Relaxed structures: Cmcm ScSi(111) on Fd-3m C(110)

3 cells of ScSi(111) on 9 of C(110), with [3-1-2] along [3-3-2]; the film is strained by +0.1% and −3.2% in the plane and +0.6% along its normal. The learned potential PET-MAD placed the film on the substrate, for up to three pairs of terminations. DFT then relaxed up to 6 Å on each side of the interface, with the rest of the substrate held and the rest of the film rigid, and the same atoms of each slab alone.

The interface (198 C, 18 H, 30 Sc and 30 Si atoms), relaxed in r2SCAN+rVV10:
276
Lattice="7.5494 3.5588 0 -7.5494 7.1176 0 0 0 40.32" pbc="T T F"
H -0.001 1.197 6.99
H 2.515 1.197 6.99
H -1.259 3.25 6.99
H 1.257 3.25 6.99
H 3.774 3.25 6.99
H 6.29 3.25 6.99
H -5.034 4.755 6.99
H -2.518 4.755 6.99
H -0.001 4.755 6.99
H 2.515 4.755 6.99
H 5.032 4.755 6.99
H -6.292 6.809 6.99
H -3.775 6.809 6.99
H -1.259 6.809 6.99
H 1.257 6.809 6.99
H 3.774 6.809 6.99
H -2.518 8.314 6.99
H -0.001 8.314 6.99
C 0 1.797 7.902
C 2.516 1.797 7.902
C -1.258 2.65 7.902
C 1.258 2.65 7.902
C 3.775 2.65 7.902
C -5.033 5.356 7.902
C -2.517 5.356 7.902
C 0 5.356 7.902
C 2.516 5.356 7.902
C 5.033 5.356 7.902
C -6.291 6.209 7.902
C -3.775 6.209 7.902
C -1.258 6.209 7.902
C 1.258 6.209 7.902
C 3.775 6.209 7.902
C -2.517 8.915 7.902
C 0 8.915 7.902
C -1.258 9.768 7.902
C 0 0.886 9.13
C -3.775 3.561 9.13
C -1.259 3.561 9.13
C 1.258 3.561 9.13
C 3.774 3.561 9.13
C 6.291 3.561 9.13
C -2.517 4.444 9.13
C 0 4.444 9.13
C 2.516 4.444 9.13
C 5.033 4.444 9.13
C -6.292 7.12 9.13
C -3.775 7.12 9.13
C -1.259 7.12 9.13
C 1.258 7.12 9.13
C -5.033 8.003 9.13
C -2.517 8.003 9.13
C 0 8.003 9.13
C 2.516 8.003 9.13
C 0 1.778 10.386
C 2.517 1.778 10.386
C -1.259 2.669 10.386
C 1.258 2.669 10.386
C 3.774 2.669 10.386
C -5.033 5.337 10.386
C -2.516 5.337 10.386
C 0 5.337 10.386
C 2.516 5.337 10.386
C 5.033 5.337 10.386
C -6.292 6.227 10.386
C -3.775 6.227 10.386
C -1.259 6.227 10.386
C 1.258 6.227 10.386
C 3.774 6.227 10.386
C -2.516 8.896 10.386
C 0 8.896 10.386
C -1.259 9.786 10.386
C 0 0.89 11.64
C -3.775 3.559 11.64
C -1.258 3.559 11.64
C 1.258 3.559 11.64
C 3.775 3.559 11.64
C 6.291 3.559 11.64
C -2.517 4.448 11.64
C 0 4.448 11.64
C 2.516 4.449 11.64
C 5.033 4.448 11.64
C -6.291 7.118 11.64
C -3.775 7.118 11.64
C -1.258 7.118 11.64
C 1.258 7.118 11.64
C -5.033 8.007 11.64
C -2.517 8.007 11.64
C 0 8.007 11.64
C 2.516 8.007 11.64
C 0 1.779 12.899
C 2.517 1.779 12.899
C -1.258 2.669 12.899
C 1.258 2.669 12.899
C 3.775 2.669 12.899
C -5.033 5.338 12.899
C -2.517 5.338 12.899
C 0 5.338 12.899
C 2.516 5.338 12.899
C 5.033 5.338 12.899
C -6.291 6.228 12.899
C -3.775 6.228 12.899
C -1.258 6.228 12.899
C 1.258 6.228 12.899
C 3.775 6.228 12.899
C -2.517 8.897 12.899
C 0 8.897 12.899
C -1.258 9.787 12.899
C 0 0.89 14.157
C -3.775 3.559 14.157
C -1.258 3.559 14.157
C 1.258 3.559 14.157
C 3.775 3.559 14.157
C 6.291 3.559 14.157
C -2.517 4.448 14.157
C 0 4.448 14.157
C 2.516 4.449 14.157
C 5.033 4.448 14.157
C -6.291 7.118 14.157
C -3.775 7.118 14.157
C -1.258 7.118 14.157
C 1.258 7.118 14.157
C -5.033 8.007 14.157
C -2.517 8.007 14.157
C 0 8.007 14.157
C 2.516 8.007 14.157
C 0 1.779 15.415
C 2.517 1.779 15.415
C -1.258 2.669 15.415
C 1.258 2.669 15.415
C 3.775 2.669 15.415
C -5.033 5.338 15.415
C -2.517 5.338 15.415
C 0 5.338 15.415
C 2.516 5.338 15.415
C 5.033 5.338 15.415
C -6.291 6.228 15.415
C -3.775 6.228 15.415
C -1.258 6.228 15.415
C 1.258 6.228 15.415
C 3.775 6.228 15.415
C -2.517 8.897 15.415
C 0 8.897 15.415
C -1.258 9.787 15.415
C 0 0.89 16.673
C -3.775 3.559 16.673
C -1.258 3.559 16.673
C 1.258 3.559 16.673
C 3.775 3.559 16.673
C 6.291 3.559 16.673
C -2.517 4.448 16.673
C 0 4.448 16.673
C 2.516 4.449 16.673
C 5.033 4.448 16.673
C -6.291 7.118 16.673
C -3.775 7.118 16.673
C -1.258 7.118 16.673
C 1.258 7.118 16.673
C -5.033 8.007 16.673
C -2.517 8.007 16.673
C 0 8.007 16.673
C 2.516 8.007 16.673
C -0.001 1.782 17.946
C 2.513 1.776 17.941
C -1.259 2.664 17.932
C 1.258 2.673 17.94
C 3.767 2.665 17.941
C -5.032 5.339 17.938
C -2.513 5.343 17.92
C 0.003 5.343 17.924
C 2.519 5.344 17.942
C 5.029 5.333 17.931
C -6.292 6.229 17.927
C -3.777 6.22 17.933
C -1.256 6.223 17.921
C 1.262 6.228 17.927
C 3.776 6.228 17.927
C -2.521 8.895 17.934
C -0.004 8.906 17.917
C -1.262 9.786 17.935
C 0 7.998 19.142
C -0.006 0.888 19.233
C -3.763 3.569 19.173
C -1.255 3.562 19.187
C 1.265 3.586 19.212
C 3.768 3.575 19.219
C 6.29 3.572 19.218
C -2.505 4.444 19.155
C 0.01 4.433 19.207
C 5.025 4.424 19.193
C 2.515 4.479 19.229
C -6.301 7.115 19.212
C -3.773 7.113 19.228
C -1.256 7.115 19.169
C 1.254 7.134 19.173
C -5.041 7.982 19.199
C -2.517 7.967 19.197
C 2.52 7.994 19.192
C 0.002 1.833 20.449
C 2.513 1.804 20.412
C -1.283 2.64 20.418
C 3.803 2.612 20.425
C 1.246 2.688 20.442
C -2.506 5.326 20.411
C 5.032 5.294 20.411
C 0.019 5.388 20.364
C -3.771 6.129 20.41
C -6.282 6.157 20.383
C -1.211 6.198 20.412
C 3.805 6.248 20.426
C 1.23 6.271 20.436
C -2.512 8.919 20.36
C -0.017 8.897 20.388
C -1.283 9.71 20.386
C -5.037 5.34 20.479
C 2.512 5.468 20.516
Si -2.552 3.524 21.714
Si -0.194 7.492 21.791
Sc 2.643 3.84 22.045
Si 1.991 1.165 22.088
Si 5.35 4.456 22.287
Sc 0.142 10.112 22.316
Sc 2.425 7.327 22.37
Sc -0.125 2.811 22.526
Sc -2.079 5.84 22.489
Sc -2.792 8.839 22.543
Si 0.566 5.398 22.974
Si -4.499 6.504 22.96
Si 4.065 3.715 24.431
Sc -2.694 2.771 24.508
Si -6.047 6.048 24.644
Sc -0.213 7.527 24.553
Sc 2.291 1.606 24.693
Si -0.959 4.873 24.653
Sc 6.76 3.791 25.311
Sc 1.784 4.959 25.314
Si 0.017 2.844 25.437
Sc -3.276 6.168 25.37
Si 2.545 7.574 25.408
Si -2.488 8.822 25.409
Si -1.584 2.341 27.168
Si 0.932 7.087 27.168
Si -4.101 8.273 27.168
Sc 4.236 3.789 27.314
Sc -0.797 4.976 27.314
Sc -5.83 6.162 27.314
Sc 1.193 2.464 27.913
Sc -3.84 3.651 27.913
Sc -1.324 8.396 27.913
Si 7.013 3.912 28.058
Si 1.98 5.098 28.058
Si -3.053 6.285 28.058
Si 5.414 3.408 29.76
Si 0.381 4.594 29.76
Si -4.652 5.781 29.76
Sc -1.367 2.487 29.92
Sc 1.15 7.232 29.92
Sc -3.883 8.418 29.92
Sc 3.171 4.714 30.514
Sc -1.862 5.9 30.514
Sc -6.895 7.087 30.514
Si 1.399 2.611 30.641
Si -3.634 3.797 30.641
Si -1.118 8.542 30.641
Si -0.124 2.077 32.465
Sc 5.614 3.586 32.483
Sc 0.581 4.772 32.483
Sc -4.452 5.959 32.483
Si 2.392 6.822 32.465
Si -2.64 8.009 32.465
Sc 2.568 2.189 33.041
Sc -2.465 3.375 33.041
Sc 0.051 8.12 33.041
Si 3.289 4.789 33.343
Si -1.744 5.975 33.343
Si -6.777 7.161 33.343

The strained slab of Cmcm ScSi(111) alone (30 Sc and 30 Si atoms), relaxed in r2SCAN+rVV10:
60
Lattice="7.5494 3.5588 0 -7.5494 7.1176 0 0 0 25.6" pbc="T T F"
Si 2.174 1.619 7.041
Si -2.858 2.805 7.041
Si -0.342 7.55 7.04
Sc 2.886 4.238 7.348
Sc -2.147 5.425 7.348
Sc 0.37 10.17 7.348
Sc -0.169 2.838 7.916
Si 5.565 4.334 7.907
Si 0.532 5.521 7.907
Si -4.501 6.707 7.907
Sc 2.347 7.583 7.916
Sc -2.685 8.769 7.916
Si 4.035 3.82 9.756
Si -0.998 5.007 9.756
Si -6.031 6.193 9.756
Sc 2.277 1.706 9.872
Sc -2.756 2.893 9.872
Sc -0.239 7.638 9.872
Sc 6.794 3.947 10.475
Sc 1.761 5.133 10.474
Sc -3.271 6.319 10.474
Si 0.028 3.015 10.634
Si 2.545 7.76 10.634
Si -2.488 8.946 10.634
Si -1.571 2.498 12.357
Si 0.946 7.243 12.357
Si -4.087 8.43 12.357
Sc 4.249 3.946 12.503
Sc -0.784 5.132 12.503
Sc -5.816 6.319 12.503
Sc 1.206 2.621 13.102
Sc -3.827 3.807 13.102
Sc -1.31 8.553 13.102
Si -0.523 0.51 13.248
Si 1.993 5.255 13.248
Si -3.04 6.442 13.248
Si 5.428 3.565 14.949
Si 0.395 4.751 14.949
Si -4.638 5.938 14.949
Sc -1.353 2.644 15.109
Sc 1.163 7.389 15.109
Sc -3.87 8.575 15.109
Sc 3.184 4.871 15.703
Sc -1.849 6.057 15.703
Sc -6.881 7.243 15.703
Si 1.412 2.768 15.83
Si -3.621 3.954 15.83
Si -1.104 8.699 15.83
Si -0.111 2.234 17.654
Sc 5.627 3.743 17.672
Sc 0.594 4.929 17.672
Sc -4.439 6.115 17.672
Si 2.406 6.979 17.654
Si -2.627 8.166 17.654
Sc 2.581 2.346 18.231
Sc -2.452 3.532 18.231
Sc 0.064 8.277 18.231
Si 3.302 4.946 18.532
Si -1.731 6.132 18.532
Si -6.764 7.318 18.532
